Relaxed structures: P-3m1 MgBr2(0001) on P41212 TeO2(110)

4 cells of MgBr2(0001) on 1 of TeO2(110), with [1-100] along [1-10]; the film is strained by +2.0% and −0.6% in the plane and +0.1% along its normal. The learned potential PET-MAD placed the film on the substrate, for up to three pairs of terminations. DFT then relaxed up to 6 Å on each side of the interface, with the rest of the substrate held and the rest of the film rigid, and the same atoms of each slab alone.

The interface (24 Br, 12 Mg, 48 O and 24 Te atoms), relaxed in r2SCAN+rVV10:
108
Lattice="6.7541 0 0 0 7.6001 0 0 0 53.76" pbc="T T F"
O 4.801 0.999 7.401
Te 0.072 0.448 7.864
Te 3.284 1.982 7.869
O 2.216 0.449 8.133
O 0.128 1.951 8.977
O 6.411 6.646 9.002
O 3.731 2.397 9.68
O 2.911 5.323 9.742
O 5.436 4.394 10.488
O 1.33 3.455 10.83
Te 3.365 4.003 10.906
Te 6.615 5.776 10.998
Te 0.114 2.041 11.104
Te 3.362 7.571 11.194
O 1.271 0.549 11.272
O 5.359 7.1 11.555
O 3.705 1.386 12.419
O 2.868 6.176 12.403
O 6.356 5.154 13.038
O 0.426 2.323 13.178
O 4.713 3.311 14.044
O 2.041 4.289 14.044
Te 0 3.8 14.297
Te 3.531 1.9 14.452
Te 3.223 5.7 14.452
Te 0 0 14.606
O 4.713 0.489 14.859
O 2.041 7.111 14.859
O 0.407 1.411 15.787
O 6.347 6.189 15.787
O 3.784 2.389 16.493
O 2.97 5.211 16.493
O 1.336 3.311 17.421
O 5.418 4.289 17.421
Te 3.377 3.8 17.674
Te 0.154 1.9 17.829
Te 6.6 5.7 17.829
Te 3.377 0 17.983
O 1.336 0.489 18.236
O 5.418 7.111 18.236
O 3.784 1.411 19.165
O 2.97 6.189 19.165
O 0.407 2.389 19.87
O 6.347 5.211 19.87
O 4.713 3.311 20.798
O 2.041 4.289 20.798
Te 0 3.8 21.051
Te 3.531 1.9 21.206
Te 3.223 5.7 21.206
Te 0 0 21.36
O 4.713 0.489 21.613
O 2.041 7.111 21.613
O 6.323 6.131 22.475
O 0.391 1.358 22.614
O 3.042 5.177 23.239
O 3.874 2.373 23.264
O 1.388 3.294 24.139
O 5.485 4.347 24.382
Te 3.394 3.774 24.452
Te 6.647 5.828 24.529
Te 0.145 1.956 24.649
Te 3.404 0.197 24.759
O 5.427 7.227 24.836
O 1.323 0.58 25.151
O 3.834 1.467 25.965
O 3.044 6.172 25.954
O 0.292 2.776 26.668
O 6.696 5.715 26.651
O 4.591 4.248 27.456
Te 3.48 5.732 27.748
Te 6.691 4.221 27.755
O 2.012 4.687 28.174
Br 4.409 0.626 30.991
Br 1.032 2.514 31.005
Br 4.405 4.427 31.022
Br 1.015 6.337 31.008
Mg 2.159 0.627 32.491
Mg 5.545 2.511 32.495
Mg 2.14 4.423 32.487
Mg 5.53 6.337 32.508
Br 6.659 0.625 34.002
Br 3.287 2.526 33.982
Br 6.659 4.423 33.989
Br 3.276 6.325 33.986
Br 4.412 0.622 37.31
Br 1.035 2.522 37.31
Br 4.412 4.422 37.31
Br 1.035 6.322 37.31
Mg 2.162 0.623 38.8
Mg 5.539 2.523 38.8
Mg 2.162 4.423 38.8
Mg 5.539 6.323 38.8
Br 6.664 0.622 40.291
Br 3.287 2.522 40.291
Br 6.664 4.422 40.291
Br 3.287 6.322 40.291
Br 4.463 0.624 43.521
Br 1.087 2.524 43.521
Br 4.463 4.424 43.521
Br 1.087 6.324 43.521
Mg 2.214 0.626 45.009
Mg 5.591 2.526 45.009
Mg 2.214 4.426 45.009
Mg 5.591 6.326 45.009
Br 6.721 0.624 46.505
Br 3.343 2.524 46.505
Br 6.721 4.424 46.505
Br 3.343 6.324 46.505

The strained slab of P-3m1 MgBr2(0001) alone (24 Br and 12 Mg atoms), relaxed in r2SCAN+rVV10:
36
Lattice="6.7541 0 0 0 7.6001 0 0 0 28.8" pbc="T T F"
Br 4.361 0.61 6.691
Br 0.984 2.508 6.69
Br 4.363 4.409 6.692
Br 0.984 6.307 6.69
Mg 2.11 0.61 8.186
Mg 5.488 2.511 8.187
Mg 2.111 4.411 8.186
Mg 5.488 6.312 8.187
Br 6.619 0.611 9.675
Br 3.242 2.508 9.673
Br 6.62 4.41 9.674
Br 3.242 6.309 9.674
Br 4.421 0.612 12.914
Br 1.044 2.512 12.914
Br 4.421 4.412 12.914
Br 1.044 6.312 12.914
Mg 2.171 0.612 14.405
Mg 5.548 2.512 14.405
Mg 2.171 4.412 14.405
Mg 5.548 6.312 14.405
Br 6.673 0.611 15.895
Br 3.296 2.511 15.895
Br 6.673 4.411 15.895
Br 3.296 6.311 15.895
Br 4.473 0.613 19.126
Br 1.096 2.513 19.126
Br 4.473 4.413 19.126
Br 1.096 6.313 19.126
Mg 2.223 0.615 20.613
Mg 5.6 2.515 20.613
Mg 2.223 4.415 20.613
Mg 5.6 6.316 20.613
Br 6.73 0.613 22.11
Br 3.353 2.513 22.11
Br 6.73 4.413 22.11
Br 3.353 6.313 22.11

The interface (24 Br, 12 Mg, 48 O and 24 Te atoms), relaxed in r2SCAN+rVV10:
108
Lattice="6.7541 0 0 0 7.6001 0 0 0 53.76" pbc="T T F"
O 5.139 2.938 7.254
Te 3.637 2.231 7.95
Te 6.246 7.58 8.059
O 4.346 0.399 8.256
O 6.204 6.059 9.126
O 0.322 1.213 9.176
O 3.799 2.478 9.858
O 2.92 5.314 9.962
O 1.272 3.252 10.731
O 5.357 4.215 10.984
Te 3.271 3.938 11.11
Te 0.089 1.886 11.249
Te 6.542 5.653 11.207
Te 3.306 7.555 11.379
O 5.351 7.076 11.608
O 1.258 0.441 11.68
O 3.745 1.356 12.599
O 2.918 6.146 12.597
O 0.411 2.395 13.264
O 6.377 5.246 13.307
O 4.713 3.311 14.221
O 2.041 4.289 14.221
Te 0 3.8 14.474
Te 3.531 1.9 14.628
Te 3.223 5.7 14.628
Te 0 0 14.782
O 4.713 0.489 15.035
O 2.041 7.111 15.035
O 0.407 1.411 15.964
O 6.347 6.189 15.964
O 3.784 2.389 16.669
O 2.97 5.211 16.669
O 1.336 3.311 17.598
O 5.418 4.289 17.598
Te 3.377 3.8 17.851
Te 0.154 1.9 18.005
Te 6.6 5.7 18.005
Te 3.377 0 18.159
O 1.336 0.489 18.412
O 5.418 7.111 18.412
O 3.784 1.411 19.341
O 2.97 6.189 19.341
O 0.407 2.389 20.046
O 6.347 5.211 20.046
O 4.713 3.311 20.975
O 2.041 4.289 20.975
Te 0 3.8 21.228
Te 3.531 1.9 21.382
Te 3.223 5.7 21.382
Te 0 0 21.536
O 4.713 0.489 21.789
O 2.041 7.111 21.789
O 0.373 1.434 22.716
O 6.344 6.197 22.74
O 3.782 2.33 23.417
O 2.954 5.141 23.412
O 5.455 4.24 24.243
O 1.368 3.261 24.485
Te 3.433 3.755 24.611
Te 6.61 5.664 24.729
Te 0.178 1.834 24.815
Te 3.435 0.134 24.899
O 1.353 0.399 25.05
O 5.42 7.011 25.259
O 3.782 1.465 26.076
O 2.893 6.251 26.129
O 6.295 4.903 26.773
O 0.408 2.203 26.919
O 2.384 4.053 27.533
Te 0.463 3.77 27.905
Te 3.029 5.835 27.977
O 1.429 6.309 28.662
Br 2.638 0.243 31.233
Br 5.981 2.105 31.207
Br 2.619 4.011 31.219
Br 5.972 5.904 31.195
Mg 0.371 0.206 32.673
Mg 3.743 2.103 32.731
Mg 0.344 4.015 32.702
Mg 3.748 5.93 32.715
Br 4.891 0.209 34.208
Br 1.477 2.117 34.191
Br 4.862 4.013 34.201
Br 1.485 5.913 34.184
Br 2.639 0.207 37.442
Br 6.016 2.107 37.442
Br 2.639 4.007 37.442
Br 6.016 5.907 37.442
Mg 0.389 0.207 38.932
Mg 3.766 2.107 38.932
Mg 0.389 4.008 38.932
Mg 3.766 5.907 38.932
Br 4.892 0.206 40.423
Br 1.515 2.107 40.423
Br 4.892 4.006 40.423
Br 1.515 5.907 40.423
Br 2.691 0.208 43.654
Br 6.068 2.108 43.654
Br 2.691 4.008 43.654
Br 6.068 5.909 43.654
Mg 0.442 0.211 45.141
Mg 3.819 2.111 45.141
Mg 0.442 4.011 45.141
Mg 3.819 5.911 45.141
Br 4.948 0.208 46.638
Br 1.571 2.108 46.638
Br 4.948 4.008 46.638
Br 1.571 5.908 46.638
